Relaxed structures: amorphous Hf49Zr31Y11Si9 oxide

A learned potential made each cell by melting and quenching, and DFT then relaxed it at 0 K.

A cell of the glass, with its volume free (Hf17O68Si3Y4Zr11), relaxed in r2SCAN+rVV10:
103
Lattice="10.9146 0 0 0 10.9146 0 0 0 10.9146" pbc="T T T"
Hf 1.815 7.595 0.085
Hf 4.548 5.961 0.219
O 6.491 6.313 0.159
Hf 7.209 8.222 0.242
O 7.459 2.076 0.288
Hf 2.279 3.823 0.262
O 5.706 9.603 0.268
O 2.975 9.306 0.55
O 0.412 4.707 0.584
O 9.066 10.831 0.636
O 9.195 8.162 0.748
Y 5.239 2.111 1.007
O 3.609 0.782 1.168
Zr 9.943 6.122 1.195
O 4.248 4.256 1.274
O 3.128 6.735 1.344
O 1.077 0.275 1.496
O 9.935 2.585 1.535
Hf 10.458 9.63 1.646
O 0.566 7.463 1.865
Hf 8.381 1.294 1.98
O 6.922 7.685 2.137
O 2.1 3.242 2.188
O 6.515 0.594 2.278
Hf 0.617 1.94 2.667
Zr 2.851 10.558 2.657
O 9.283 5.284 2.841
O 9.952 0.419 3.103
O 4.984 2.649 3.246
O 8.87 8.886 3.316
Hf 3.634 4.182 3.402
O 0.752 9.478 3.378
O 3.272 8.67 3.465
O 7.887 2.463 3.591
Si 7.416 8.123 3.577
O 1.938 0.964 3.922
O 4.961 5.497 4.028
Zr 1.582 7.594 4.01
O 4.39 0.025 4.148
Hf 6.042 1.188 4.117
O 1.959 5.54 4.078
O 0.046 3.179 4.156
Hf 9.099 3.941 4.275
O 6.233 8.96 4.277
O 7.707 6.879 4.653
Hf 9.974 9.964 4.677
O 7.905 0.147 5.006
O 2.839 3.212 5.024
Zr 4.416 8.967 5.181
O 10.852 8.101 5.283
O 7.443 4.126 5.519
Hf 1.168 4.313 5.57
O 10.179 5.263 5.633
Zr 6.053 5.706 5.653
O 2.592 7.906 5.808
O 0.337 0.061 5.885
Zr 2.346 1.352 5.963
O 5.962 1.644 6.182
Zr 9.153 6.944 6.209
O 9.47 2.417 6.255
O 8.663 9.069 6.269
O 5.11 7.38 6.377
Si 7.617 10.308 6.426
O 3.339 10.341 6.473
O 1.019 2.602 6.757
Hf 7.63 2.574 6.786
O 6.079 9.912 6.788
O 4.809 4.667 6.889
O 1.907 5.405 7.123
Y 1.3 9.202 7.184
O 7.658 6.094 7.288
O 3.765 1.939 7.407
O 8.122 0.52 7.553
Hf 10.572 1.163 7.55
Hf 4.81 0.26 7.721
Y 3.703 6.573 7.833
O 10.37 7.333 7.826
O 1.537 0.499 8.13
O 10.342 10.065 8.255
Zr 4.943 3.291 8.43
O 7.097 3.542 8.452
Zr 0.646 5.853 8.642
O 10.47 4.268 8.745
O 1.963 7.824 8.795
O 5.947 1.268 9.068
O 9.55 1.719 9.295
O 5.181 5.201 9.294
Zr 7.376 5.487 9.322
O 3.901 10.284 9.303
O 8.171 7.272 9.512
Zr 9.788 8.612 9.478
O 7.906 9.625 9.656
Hf 7.874 0.67 9.753
O 4.372 7.725 9.912
O 2.515 5.571 10.001
O 3.825 2.888 10.073
Y 1.975 0.355 10.333
O 10.9 6.887 10.284
O 1.083 2.401 10.488
Hf 10.066 3.309 10.507
Si 4.313 9.255 10.501
O 0.495 9.364 10.727
O 8.752 4.861 10.779

A cell of the glass, with its volume free (Hf17O66Si3Y4Zr10), relaxed in r2SCAN+rVV10:
100
Lattice="10.936 0 0 0 10.936 0 0 0 10.936" pbc="T T T"
O 7.297 8.305 0.21
O 5.526 6.261 0.321
O 5.955 3.808 0.358
O 10.666 4.265 0.36
Y 9.414 7.175 0.375
Zr 5.659 1.872 0.508
Hf 1.424 9.179 0.468
O 3.008 7.994 0.626
Zr 0.086 2.182 0.739
Hf 4.969 8.119 0.841
Y 1.839 5.241 1.041
O 0.711 0.162 1.262
O 1.846 3.006 1.261
Hf 7.78 9.968 1.363
O 9.688 9.121 1.547
O 5.733 9.797 1.66
O 7.084 0.998 1.756
O 4.225 1.272 1.752
Zr 5.644 5.095 2.018
O 3.755 4.495 2.102
O 9.77 1.883 2.293
O 10 6.679 2.397
O 1.87 9.398 2.509
O 4.54 7.202 2.695
O 7.045 3.83 2.919
O 1.765 6.331 2.949
Si 1.043 10.807 2.879
Zr 2.901 2.783 2.974
O 6.954 6.426 2.98
O 7.688 9.02 3.247
Zr 5.286 0.364 3.275
O 1.923 1.061 3.473
Zr 9.655 8.483 3.534
Hf 8.37 2.341 3.57
O 4.361 9.509 3.749
O 4.749 2.455 3.766
Hf 2.632 7.952 3.772
Hf 10.931 5.65 3.939
O 10.79 10.301 3.868
O 1.461 3.957 4.013
O 9.42 4.163 4.017
Zr 5.967 7.911 4.123
O 7.071 0.756 4.283
Zr 7.712 5.27 4.542
O 0.536 7.79 4.478
O 9.151 6.81 4.842
O 2.231 9.533 5.231
O 4.566 0.628 5.332
O 3.962 7.631 5.367
O 8.958 1.713 5.53
O 6.869 3.586 5.454
O 6.258 6.446 5.478
O 6.219 9.405 5.583
Hf 5.111 2.607 5.733
O 3.88 4.232 5.659
O 9.245 9.456 5.736
Hf 4.116 9.73 5.834
O 0.238 5.443 5.915
Hf 1.859 4.23 6.009
Hf 0.377 9.43 6.003
Hf 7.756 10.827 6.078
O 8.451 5.093 6.655
O 6.636 1.6 6.957
Hf 8.221 3.047 6.954
Y 4.57 6.14 7.01
Zr 9.653 6.668 6.96
O 1.622 2.725 7.222
O 0.68 10.874 7.234
O 0.456 7.882 7.308
O 2.416 5.571 7.359
O 4.188 2.123 7.468
O 3.992 10.242 7.836
O 10.031 3.304 7.854
O 6.81 10.191 7.929
O 8.967 0.894 8.062
Hf 0.176 1.61 8.069
Hf 5.358 0.814 8.373
O 3.192 7.811 8.438
O 8.765 7.837 8.399
O 6.136 6.873 8.541
O 4.807 4.529 8.569
O 10.523 5.748 8.702
O 7.598 3.702 8.824
Hf 1.45 6.657 8.758
Y 3.026 3.208 9.035
Zr 7.107 8.56 9.067
Si 3.559 9.245 9.077
Si 8.435 0.899 9.613
Hf 9.495 4.233 9.63
Hf 6.327 5.123 9.666
O 6.842 1.25 9.792
O 1.07 1.936 9.769
O 2.322 9.945 9.846
O 2.256 5.199 9.919
O 4.961 9.18 9.927
O 4.334 1.596 9.951
O 9.347 2.093 10.299
O 8.24 5.594 10.427
O 8.566 10.427 10.382
O 0.555 7.579 10.573

A cell of the glass, with its volume free (Hf17O68Si3Y4Zr11), relaxed in r2SCAN+rVV10:
103
Lattice="10.8199 0 0 0 10.8199 0 0 0 10.8199" pbc="T T T"
O 5.938 10.159 0.205
O 7.388 1.914 0.39
Si 7.403 7.272 0.443
O 0.855 9.742 0.436
Hf 7.936 10.703 0.53
O 4.01 4.18 0.568
Hf 10.562 2.321 0.734
Zr 4.092 9.909 0.933
O 0.89 4.118 1.138
Hf 10.148 5.559 1.081
O 2.768 6.312 1.168
O 4.137 1.255 1.277
O 9.284 3.737 1.615
O 0.39 7.297 1.635
O 0.974 1.256 1.874
Si 1.032 10.481 1.926
O 9.166 1.11 1.994
O 7.037 7.313 2.016
Zr 2.6 4.558 2.113
Zr 7.736 2.706 2.287
O 2.51 9.998 2.319
O 7.379 10.127 2.435
O 4.86 9.103 2.708
Si 4.345 1.765 2.776
O 5.694 2.683 2.811
O 9.423 6.209 2.844
O 10.71 9.849 2.913
O 7.202 4.569 3.143
O 3.221 2.844 3.298
O 4.265 5.367 3.482
Hf 6.561 8.539 3.545
Zr 10.755 7.726 3.643
Hf 8.892 10.727 3.618
O 1.482 5.292 3.767
O 4.539 0.734 4
O 2.014 7.84 4.021
O 8.818 8.676 4.01
O 7.964 1.78 4.192
Hf 5.574 4.096 4.313
Y 3.273 9.665 4.407
Hf 8.42 5.577 4.467
O 1.677 0.436 4.683
Zr 3.143 6.406 4.815
O 9.616 3.931 4.859
O 7.161 7.107 5.149
O 6.868 10.007 5.129
O 10.193 6.378 5.236
O 4.629 7.907 5.178
O 9.52 0.295 5.538
Y 2.834 2.125 5.466
O 7.118 4.356 5.603
Hf 0.557 4.71 5.574
O 0.038 8.789 5.608
O 5.088 2.749 5.832
O 2.595 4.3 5.797
Zr 5.823 0.692 6.044
Zr 8.999 2.329 6.004
O 0.553 2.566 6.137
Hf 0.6 10.745 6.216
O 3.82 0.321 6.319
Y 8.735 8.881 6.292
O 4.752 5.484 6.378
O 1.923 6.485 6.553
O 2.181 9.258 6.572
Hf 5.841 7.218 6.788
O 7.345 1.652 6.989
Hf 0.754 7.933 7.379
Zr 6.303 4.074 7.521
O 0.277 4.71 7.683
O 9.706 7.119 7.688
O 7.221 8.413 7.673
O 8.412 3.733 7.781
Zr 3.046 5.045 7.751
O 1.598 0.659 7.854
O 9.853 1.537 7.885
O 7.12 5.875 7.926
O 10.365 9.712 7.872
O 5.478 10.631 7.917
Hf 3.456 10.021 8.015
O 4.633 8.253 8.116
Hf 0.604 2.774 8.348
O 2.692 3.155 8.337
Zr 9.237 5.521 8.72
O 4.749 4.898 8.88
O 6.15 2.684 9.023
O 1.601 8.826 9.03
Hf 8.138 1.958 9.099
Hf 6.314 9.268 9.189
O 7.645 0.005 9.252
O 2.593 6.257 9.335
Hf 0.478 10.667 9.429
O 3.484 0.103 9.825
O 9.862 3.435 9.8
Y 4.16 2.353 10.035
O 1.103 1.792 10.067
O 0.012 6.306 10.085
O 9.683 0.687 10.427
O 6.022 7.192 10.375
Hf 4.235 6.109 10.512
O 8.08 8.671 10.726
O 8.371 6 10.8
Zr 1.551 7.595 10.799
O 3.592 8.242 10.796

A cell of the glass, with its volume free (Hf17O68Si3Y4Zr11), relaxed in r2SCAN+rVV10:
103
Lattice="10.949 0 0 0 10.949 0 0 0 10.949" pbc="T T T"
Zr 4.571 6.05 0.085
O 4.901 4.021 0.343
O 7.385 9.612 0.33
O 3.289 1.617 0.515
O 2.473 5.757 0.503
O 8.131 7.006 0.465
Zr 1.273 1.567 0.683
O 0.532 3.497 0.709
O 8.116 0.976 1.24
Si 8.079 8.442 1.224
Hf 0.336 9.668 1.298
O 4.821 10.35 1.368
Zr 8.901 5.128 1.615
O 5.581 1.79 1.818
O 10.7 5.901 1.848
O 5.681 5.956 1.778
O 9.555 8.69 1.828
O 2.126 10.682 2.026
O 7.618 3.551 2.129
Zr 1.529 4.91 2.079
Hf 6.638 10.815 2.08
O 10.736 0.917 2.156
Hf 5.507 3.82 2.418
Hf 3.873 0.897 2.475
O 7.087 8.72 2.551
O 3.441 4.214 2.706
Hf 8.959 1.97 2.793
O 8.409 6.444 3.024
O 2.164 1.916 3.098
O 1.687 6.702 3.165
O 9.887 3.704 3.289
O 0.408 9.373 3.32
Hf 6.403 6.902 3.402
Y 10.419 7.394 3.553
O 7.515 0.892 3.793
O 4.739 7.88 3.848
O 5.202 10.809 3.832
Zr 0.92 0.31 3.973
O 4.755 2.416 4.057
O 6.241 4.982 4.122
O 1.265 4.397 4.301
Hf 2.91 3.131 4.652
O 9.795 1.581 4.782
O 2.578 10.41 4.931
Zr 2.386 6.298 4.976
Hf 4.355 9.37 5.047
Zr 6.165 1.43 5.241
Hf 10.668 3.443 5.236
O 3.74 4.877 5.314
O 7.409 7.092 5.324
O 1.267 1.999 5.518
O 0.057 10.307 5.644
O 0.484 7.498 5.654
O 3.079 7.924 5.84
O 8.357 9.406 5.836
O 9.761 5.134 5.952
O 6.58 3.245 6.103
Hf 6.938 5.222 6.086
O 5.813 8.901 6.311
Zr 9.278 0.1 6.37
Si 7.315 8.325 6.398
O 5.008 0.428 6.515
Hf 1.6 9.242 6.468
O 3.326 2.715 6.62
O 1.793 5.467 6.822
O 7.613 1.185 6.873
O 5.356 5.933 6.942
Hf 10.901 6.249 7.228
O 3.482 9.583 7.441
O 0.064 3.156 7.493
Zr 3.742 4.606 7.455
Hf 1.753 1.948 7.764
O 1.225 10.866 7.816
O 7.28 7.742 7.897
Si 4.488 10.771 7.919
O 7.819 4.79 7.96
Hf 7.174 2.811 8.156
O 1.167 8.108 8.202
Y 4.96 7.754 8.256
O 9.46 10.489 8.272
O 5.335 3.7 8.483
O 9.641 7.177 8.478
O 3.621 0.885 8.811
O 3.478 6.057 8.916
O 2.798 3.343 8.988
O 5.387 9.961 9.002
O 0.509 5.394 9.144
O 8.867 2.412 9.218
Zr 0.181 9.775 9.245
Zr 8.08 6.341 9.375
O 6.276 1.63 9.578
Hf 10.532 3.577 9.567
O 0.698 1.88 9.68
O 6.035 6.527 9.81
Hf 4.468 2.575 9.938
Hf 1.775 6.819 9.862
Y 8.152 0.348 10.028
O 3.633 7.953 10.416
O 9.053 4.795 10.486
Y 3.661 10.092 10.611
O 1.516 10.613 10.599
O 0.705 8.226 10.849
O 10.02 10.417 10.813

A cell of the glass, with its volume free (Hf17O68Si3Y4Zr11), relaxed in r2SCAN+rVV10:
103
Lattice="10.9809 0 0 0 10.9809 0 0 0 10.9809" pbc="T T T"
O 9.497 3.111 0.162
O 7.458 8.204 0.172
Zr 9.252 9.431 0.346
Hf 3.966 6.721 0.514
O 10.911 8.527 0.524
O 1.092 2.187 0.634
O 3.164 8.535 0.556
O 5.265 10.065 0.921
Hf 2.108 3.926 1.198
O 5.734 2.572 1.282
Hf 10.081 5.113 1.269
Hf 10.313 1.559 1.389
Hf 7.688 3.106 1.369
Zr 1.472 9.513 1.355
O 7.856 5.244 1.609
O 5.699 6.868 1.608
O 8.238 1.183 1.757
O 2.887 5.726 1.792
Y 4.443 0.787 2.01
Zr 6.363 8.763 2.077
O 8.156 9.811 2.11
O 0.012 10.853 2.328
O 3.028 2.66 2.477
O 9.586 3.411 2.479
O 0.746 4.474 2.49
O 10.361 6.618 2.493
O 2.793 10.477 2.716
O 1.522 8.122 2.885
Si 8.263 0.148 3.225
O 7.261 3.487 3.359
Hf 6.798 5.644 3.477
Hf 1.401 6.153 3.461
O 7.414 7.62 3.517
O 5.016 9.096 3.608
O 6.693 0.351 3.76
O 5.041 4.671 3.777
O 9.283 1.365 3.878
Si 2.441 2.7 4.025
O 0.997 1.94 4.115
Zr 2.994 8.995 4.148
Y 9.499 7.726 4.222
O 9.18 10.026 4.298
Hf 9.025 3.358 4.525
O 3.058 6.919 4.521
Hf 10.934 0.213 4.586
Y 5.766 2.618 4.63
O 2.401 4.247 4.617
O 8.521 5.358 4.615
O 3.664 1.835 4.715
O 0.232 6.429 5.022
O 1.203 9.719 5.189
O 6.08 6.14 5.42
Zr 4.13 5.437 5.483
Y 5.916 9.881 5.509
O 10.558 3.789 5.802
O 7.625 2.632 5.89
O 3.753 9.645 5.929
O 5.505 0.93 6.298
O 4.665 3.655 6.332
O 10.297 0.92 6.422
O 9.165 7.274 6.431
O 1.954 1.099 6.467
Hf 10.449 5.662 6.712
Hf 7.406 6.484 6.87
O 6.63 8.411 6.933
Zr 3.81 1.918 6.989
Hf 0.509 2.423 7.062
Zr 2.057 10.079 7.169
O 4.161 6.518 7.331
Zr 7.064 1.556 7.547
O 7.891 10.735 7.488
O 8.558 4.932 7.559
O 1.094 6.177 7.698
O 0.282 9.823 7.935
O 2.314 3.182 7.976
O 10.856 4.033 8.378
Hf 9.803 0.054 8.472
O 3.231 0.409 8.483
O 3.049 8.807 8.521
O 8.74 2.023 8.597
O 5.409 2.367 8.568
Si 3.809 7.368 8.63
O 0.411 1.427 8.827
Zr 6.987 8.952 8.844
O 7.137 6.77 8.851
Hf 1.657 4.888 9.066
O 5.769 10.451 9.157
Hf 9.021 3.918 9.303
O 8.913 9.364 9.337
O 2.967 6.383 9.67
O 4.991 7.92 9.704
Zr 2.121 1.539 9.934
Hf 4.059 10.037 10.141
O 7.153 3.756 10.324
Hf 5.126 3.133 10.399
O 3.052 3.584 10.354
O 9.102 5.668 10.434
O 9.902 0.302 10.746
O 5.177 5.211 10.682
O 2.061 10.671 10.724
O 4.065 1.24 10.829
Zr 7.074 6.155 10.795
O 0.753 4.942 10.882

A cell of the glass, with its volume free (Hf17O66Si3Y4Zr10), relaxed in r2SCAN+rVV10:
100
Lattice="10.6876 0 0 0 10.6876 0 0 0 10.6876" pbc="T T T"
O 6.038 5.302 0.025
O 8.138 8.48 0.071
O 7.035 0.519 0.157
O 0.349 8.266 0.232
O 2.852 8.803 0.499
O 4.956 2.961 0.679
Hf 4.144 4.885 0.69
Hf 9.507 7.073 0.771
O 9.513 2.94 1.007
O 1.63 1.971 1.092
Y 0.842 4.158 1.225
Zr 7.879 4.375 1.252
O 2.632 6.215 1.388
O 5.776 8.426 1.536
O 7.373 6.426 1.742
Zr 7.303 9.956 1.651
Hf 10.672 0.929 1.828
Zr 3.612 1.917 1.813
O 9.719 5.354 1.994
O 2.944 3.885 2.212
Hf 2.51 8.955 2.409
O 8.907 0.202 2.454
O 1.065 10.238 2.64
O 3.792 10.656 2.643
O 5 5.323 2.728
O 9.517 7.881 2.651
O 6.53 0.692 2.867
O 7.36 3.477 3.043
Hf 6.139 7.19 3.241
O 1.481 7.322 3.311
O 10.266 2.225 3.376
O 4.735 2.422 3.429
O 4.004 7.918 3.441
Zr 2.852 5.688 3.5
O 1.022 4.726 3.746
Hf 10.378 6.442 3.7
O 7.121 8.92 3.681
Hf 8.157 1.663 3.772
Zr 5.034 0.453 4.302
Zr 5.477 4.024 4.33
O 7.749 6.645 4.695
O 9.408 4.871 4.817
O 5.228 6.409 4.98
Hf 0.005 3.302 5.073
O 3.573 4.278 5.055
Zr 8.523 8.661 5.137
O 9.038 0.016 5.176
O 3.41 1.107 5.179
O 6.523 1.656 5.242
O 10.263 7.533 5.425
Hf 3.977 7.937 5.496
O 8.917 2.489 5.557
O 5.26 9.534 5.619
Si 8.138 5.393 5.703
O 2.444 6.502 5.716
O 6.912 4.305 5.89
O 2.378 9.196 5.942
O 0.588 1.404 6
Si 10.028 0.424 6.437
Hf 2.43 0.503 6.703
O 0.591 4.361 6.731
O 7.657 8.828 6.84
Hf 2.697 4.586 6.905
Zr 1.087 7.748 6.871
O 0.044 9.72 6.933
Hf 7.452 2.108 7.012
O 8.605 5.748 7.199
O 2.709 2.643 7.42
O 4.286 7.918 7.514
Hf 5.952 9.502 7.645
O 9.249 0.927 7.789
O 4.463 5.214 7.768
O 4.127 10.628 7.753
O 8.642 3.405 8.132
O 6.734 0.558 8.171
O 5.937 2.881 8.177
O 1.737 5.987 8.231
O 10.327 7.364 8.312
Si 4.685 6.654 8.42
Hf 10.268 5.284 8.487
Y 6.968 4.775 8.637
O 6.295 6.923 8.587
O 1.96 8.517 8.738
O 1.702 0.299 8.762
Y 10.506 9.555 9.189
Y 2.096 2.314 9.479
O 0.168 3.382 9.476
Zr 3.418 9.83 9.512
O 5.414 9.129 9.601
Zr 9.228 2.233 9.781
Hf 5.825 1.723 9.867
O 4.055 6.719 9.931
O 8.577 5.622 10.086
O 2.69 4.266 10.212
Hf 1.902 7.015 10.191
O 3.891 0.976 10.408
O 7.374 3.074 10.355
O 0.328 5.793 10.475
O 10.124 0.547 10.561
Hf 6.425 7.403 10.636
